Relaxed structures from a DFT study of H2S adsorbed on β-Si3N4(0001) with 6.0 OH and 6.0 NH per nm²

They can include metastable forms and reference structures, such as a clean host or a free molecule. Learned potentials proposed many of the starting structures, and made any amorphous part.

A slab (H38N60O9SSi45), relaxed in r2SCAN+rVV10 with the first 60 atoms held:
153
Lattice="13.1581 0 0 -6.5791 11.3953 0 0 0 25" pbc="T T F"
H 10.907 0.976 5
H 6.859 1.361 5
H 1.971 1.461 5
H 4.328 4.775 5
H 0.28 5.159 5
H 8.55 5.26 5
H -2.251 8.573 5
H 6.859 8.957 5
H 1.971 9.058 5
H 4.546 1.866 5.36
H -0.657 2.727 5.36
H 9.268 3.005 5.359
H -2.033 5.664 5.36
H 5.922 6.525 5.36
H 2.689 6.803 5.359
H 4.546 9.463 5.36
H -0.657 10.323 5.36
H -3.89 10.602 5.359
N 8.772 0 6.197
Si 10.487 0.212 6.197
Si 7.731 1.379 6.197
Si 1.52 2.207 6.197
N -0.203 2.392 6.197
N 4.609 2.426 6.197
N 8.752 2.779 6.197
N 2.193 3.798 6.197
Si 3.908 4.011 6.197
Si 1.152 5.177 6.197
Si 8.099 6.006 6.197
N -1.97 6.225 6.197
N 6.376 6.191 6.197
N 2.173 6.577 6.197
N -4.386 7.597 6.197
Si -2.672 7.809 6.197
Si 7.731 8.975 6.197
Si 1.52 9.804 6.197
N -0.203 9.989 6.197
N 4.609 10.023 6.197
N -4.406 10.375 6.197
N 4.386 0 7.649
N 10.985 1.02 7.649
N 1.97 1.372 7.649
N 6.782 1.406 7.649
Si 5.059 1.591 7.649
Si -1.152 2.42 7.649
Si 9.251 3.586 7.649
N -2.193 3.799 7.649
N 4.406 4.818 7.649
N 0.203 5.205 7.649
N 8.549 5.171 7.649
Si -1.52 5.389 7.649
Si 5.427 6.218 7.649
Si 2.672 7.384 7.649
N 4.386 7.597 7.649
N -2.173 8.617 7.649
N 1.97 8.969 7.649
N 6.782 9.003 7.649
Si 5.059 9.188 7.649
Si -1.152 10.017 7.649
Si -3.908 11.183 7.649
N 8.771 0 9.115
Si 10.49 0.2 9.1
Si 7.74 1.391 9.097
Si 1.505 2.21 9.097
N -0.221 2.395 9.099
N 4.613 2.409 9.099
N 8.765 2.791 9.1
N 2.193 3.799 9.121
Si 3.913 3.998 9.099
Si 1.16 5.19 9.099
Si 8.084 6.008 9.098
N -1.965 6.206 9.101
N 6.358 6.196 9.1
N 2.188 6.588 9.099
N -4.386 7.597 9.12
Si -2.665 7.794 9.098
Si 7.74 8.988 9.098
Si 1.505 9.806 9.097
N -0.221 9.993 9.1
N 4.614 10.007 9.101
N -4.392 10.388 9.1
N 1.954 1.379 10.545
N 6.798 1.428 10.546
N 8.522 5.175 10.55
N -2.163 8.59 10.55
N 1.944 8.971 10.546
N 10.988 0.997 10.552
Si 5.079 1.587 10.562
Si -1.163 2.402 10.565
Si 9.244 3.603 10.564
N 4.416 4.795 10.55
N 0.221 5.227 10.551
Si -1.501 5.383 10.566
Si 5.415 6.206 10.564
Si 2.667 7.402 10.562
N 6.801 9.027 10.55
Si 5.08 9.189 10.566
Si -1.164 10 10.564
Si -3.911 11.201 10.562
N 4.388 -0.001 10.663
N 10.964 3.796 10.664
N 4.388 7.601 10.665
Si 10.469 0.228 12.021
Si 7.73 1.356 12.012
Si 1.538 2.216 12.01
N -0.157 2.402 11.95
N 4.57 2.445 11.969
N 8.751 2.735 11.97
Si 3.892 4.021 12.017
Si 1.152 5.156 12.018
Si 8.117 6.016 12.017
N -2.009 6.241 11.972
N 6.413 6.218 11.97
N 2.183 6.529 11.965
Si -2.687 7.817 12.017
Si 7.734 8.957 12.017
Si 1.537 9.812 12.012
N -0.168 10.01 11.971
N 4.576 10.049 11.977
N -4.398 10.332 11.97
N -4.385 7.597 12.144
N 2.19 11.392 12.125
N 2.195 3.797 12.153
H 4.105 1.824 12.63
H 9.516 2.645 12.638
H -2.467 5.62 12.639
H 2.95 6.442 12.631
H 6.108 6.931 12.634
H 4.103 9.429 12.635
H -3.626 10.237 12.629
H -0.47 10.725 12.633
H -0.513 2.993 12.699
H 1.88 0.44 13.242
H 6.027 1.954 13.25
H 1.873 8.037 13.25
H -1.315 8.996 13.25
H 6.019 9.554 13.232
O 6.75 1.31 13.317
O 2.074 1.389 13.316
H 8.448 4.239 13.254
O 4.35 4.887 13.323
O 0.19 5.145 13.334
H 5.267 5.196 13.253
O 8.64 5.188 13.322
H -0.544 5.776 13.26
O -2.233 8.688 13.321
O 6.752 8.922 13.32
O 2.068 8.986 13.316
O 10.834 1.087 13.355
H 11.741 1.371 13.526
H 0.868 2.985 15.162
S -0.435 2.919 15.475
H -0.284 1.74 16.101

A slab (H38N60O9SSi45), relaxed in r2SCAN+rVV10 with the first 60 atoms held:
153
Lattice="13.1581 0 0 -6.5791 11.3953 0 0 0 25" pbc="T T F"
H 10.907 0.976 5
H 6.859 1.361 5
H 1.971 1.461 5
H 4.328 4.775 5
H 0.28 5.159 5
H 8.55 5.26 5
H -2.251 8.573 5
H 6.859 8.957 5
H 1.971 9.058 5
H 4.546 1.866 5.36
H -0.657 2.727 5.36
H 9.268 3.005 5.359
H -2.033 5.664 5.36
H 5.922 6.525 5.36
H 2.689 6.803 5.359
H 4.546 9.463 5.36
H -0.657 10.323 5.36
H -3.89 10.602 5.359
N 8.772 0 6.197
Si 10.487 0.212 6.197
Si 7.731 1.379 6.197
Si 1.52 2.207 6.197
N -0.203 2.392 6.197
N 4.609 2.426 6.197
N 8.752 2.779 6.197
N 2.193 3.798 6.197
Si 3.908 4.011 6.197
Si 1.152 5.177 6.197
Si 8.099 6.006 6.197
N -1.97 6.225 6.197
N 6.376 6.191 6.197
N 2.173 6.577 6.197
N -4.386 7.597 6.197
Si -2.672 7.809 6.197
Si 7.731 8.975 6.197
Si 1.52 9.804 6.197
N -0.203 9.989 6.197
N 4.609 10.023 6.197
N -4.406 10.375 6.197
N 4.386 0 7.649
N 10.985 1.02 7.649
N 1.97 1.372 7.649
N 6.782 1.406 7.649
Si 5.059 1.591 7.649
Si -1.152 2.42 7.649
Si 9.251 3.586 7.649
N -2.193 3.799 7.649
N 4.406 4.818 7.649
N 0.203 5.205 7.649
N 8.549 5.171 7.649
Si -1.52 5.389 7.649
Si 5.427 6.218 7.649
Si 2.672 7.384 7.649
N 4.386 7.597 7.649
N -2.173 8.617 7.649
N 1.97 8.969 7.649
N 6.782 9.003 7.649
Si 5.059 9.188 7.649
Si -1.152 10.017 7.649
Si -3.908 11.183 7.649
N 8.774 -0.001 9.112
Si 10.492 0.199 9.097
Si 7.74 1.387 9.1
Si 1.504 2.208 9.1
N -0.221 2.4 9.1
N 4.616 2.411 9.1
N 8.763 2.791 9.103
N 2.192 3.798 9.122
Si 3.912 3.997 9.096
Si 1.159 5.188 9.099
Si 8.084 6.008 9.098
N -1.967 6.206 9.101
N 6.359 6.198 9.099
N 2.185 6.588 9.099
N -4.386 7.597 9.12
Si -2.666 7.796 9.098
Si 7.741 8.989 9.098
Si 1.505 9.806 9.096
N -0.22 9.993 9.099
N 4.615 10.007 9.1
N -4.391 10.389 9.102
N 10.997 0.997 10.545
N 4.405 4.807 10.54
N -2.164 8.593 10.549
N 1.945 8.971 10.544
N 6.8 9.027 10.55
N 1.943 1.376 10.552
N 6.802 1.416 10.553
Si 5.083 1.592 10.566
Si -1.165 2.408 10.563
Si 9.235 3.602 10.571
N 0.217 5.224 10.55
N 8.517 5.174 10.552
Si -1.505 5.384 10.565
Si 5.412 6.209 10.559
Si 2.664 7.403 10.561
Si 5.079 9.188 10.564
Si -1.162 10.002 10.565
Si -3.908 11.204 10.565
N 4.39 0.002 10.665
N 10.958 3.797 10.67
N 4.385 7.602 10.663
N 4.582 2.474 11.942
Si 10.47 0.224 12.009
Si 7.72 1.353 12.027
Si 1.542 2.219 12.019
N -0.163 2.425 11.965
N 8.736 2.739 11.986
Si 3.89 4.028 12.005
Si 1.148 5.16 12.018
Si 8.112 6.02 12.017
N -2.014 6.244 11.97
N 6.407 6.224 11.969
N 2.173 6.535 11.967
Si -2.69 7.821 12.015
Si 7.732 8.961 12.016
Si 1.541 9.815 12.009
N -0.164 10.004 11.97
N 4.575 10.046 11.972
N -4.398 10.335 11.974
N -4.388 7.6 12.142
N 2.198 11.394 12.113
N 2.193 3.802 12.158
H 9.511 2.638 12.642
H -0.473 3.13 12.633
H -2.478 5.625 12.635
H 2.941 6.447 12.632
H 6.11 6.952 12.62
H 4.104 9.427 12.632
H -3.624 10.235 12.631
H -0.465 10.714 12.638
H 4.324 1.878 12.723
H 1.856 0.423 13.221
H 8.449 4.239 13.238
H 5.264 5.24 13.19
H -1.317 8.997 13.249
H 6.022 9.557 13.246
O 10.915 1.099 13.314
O 2.026 1.375 13.332
H 11.835 1.402 13.255
O 4.35 4.922 13.3
O 0.17 5.122 13.324
O 8.632 5.19 13.321
H -0.556 5.763 13.256
H 1.871 8.047 13.259
O -2.235 8.691 13.319
O 6.75 8.919 13.32
O 2.075 8.993 13.315
O 6.797 1.189 13.353
H 6.196 1.851 13.724
H 3.445 1.918 15.005
H 4.372 3.601 15.144
S 4.591 2.344 15.57
